Relaxed crystal structures

KIn4Cl5 (Immm), relaxed in HSE06:
{"group": "Immm", "cell": {"a": 4.556, "b": 6.389, "c": 22.93}, "sites": [["K", "2a", 0, 0, 0], ["In", "4i", 0, 0, 0.1994], ["In", "4i", 0, 0, 0.4007], ["Cl", "2d", 0.5, 0, 0.5], ["Cl", "4j", 0.5, 0, 0.0959], ["Cl", "4j", 0.5, 0, 0.2979]]}

PrInO3 (Pnma), relaxed in HSE06:
{"group": "Pnma", "cell": {"a": 5.943, "b": 8.195, "c": 5.667}, "sites": [["Pr", "4c", 0.0608, 0.25, 0.4811], ["In", "4a", 0, 0, 0], ["O", "4c", 0.4515, 0.25, 0.6189], ["O", "8d", 0.197, 0.5625, 0.6947]]}

InAlSe3 (P61), relaxed in HSE06:
{"group": "P6_1", "cell": {"a": 7.08, "c": 18.961}, "sites": [["In", "6a", -0.0025, 0.3307, 0], ["Al", "6a", 0.0216, 0.3378, 0.6374], ["Se", "6a", -0.0011, 0.7075, 0.0102], ["Se", "6a", 0.0278, 0.6505, 0.351], ["Se", "6a", 0.0363, 0.3605, 0.1497]]}

InGaS3 (P61), relaxed in HSE06:
{"group": "P6_1", "cell": {"a": 6.803, "c": 18.155}, "sites": [["In", "6a", -0.0008, 0.3286, 0], ["Ga", "6a", 0.0165, 0.3357, 0.6387], ["S", "6a", -0.0047, 0.6995, 0.0114], ["S", "6a", 0.0316, 0.6628, 0.3532], ["S", "6a", 0.0355, 0.3609, 0.1475]]}

InGaSe3 (P61), relaxed in HSE06:
{"group": "P6_1", "cell": {"a": 7.077, "c": 19.08}, "sites": [["In", "6a", -0.0004, 0.3284, 0], ["Ga", "6a", 0.0176, 0.3365, 0.6378], ["Se", "6a", 0.005, 0.7073, 0.01], ["Se", "6a", 0.0287, 0.6518, 0.3515], ["Se", "6a", 0.0434, 0.3604, 0.1486]]}

In2S3 (R-3c), relaxed in HSE06:
{"group": "R-3c", "cell": {"a": 6.586, "c": 17.658}, "sites": [["In", "12c", 0, 0, 0.1449], ["S", "18e", 0.2987, 0, 0.25]]}

In2S3 (P61), relaxed in HSE06:
{"group": "P6_1", "cell": {"a": 7.039, "c": 18.871}, "sites": [["In", "6a", -0.0053, 0.2932, 0], ["In", "6a", 0.0172, 0.6582, 0.1382], ["S", "6a", 0.0505, 0.6922, 0.3572], ["S", "6a", 0.0069, 0.6594, 0.0054], ["S", "6a", 0.0576, 0.3312, 0.1409]]}
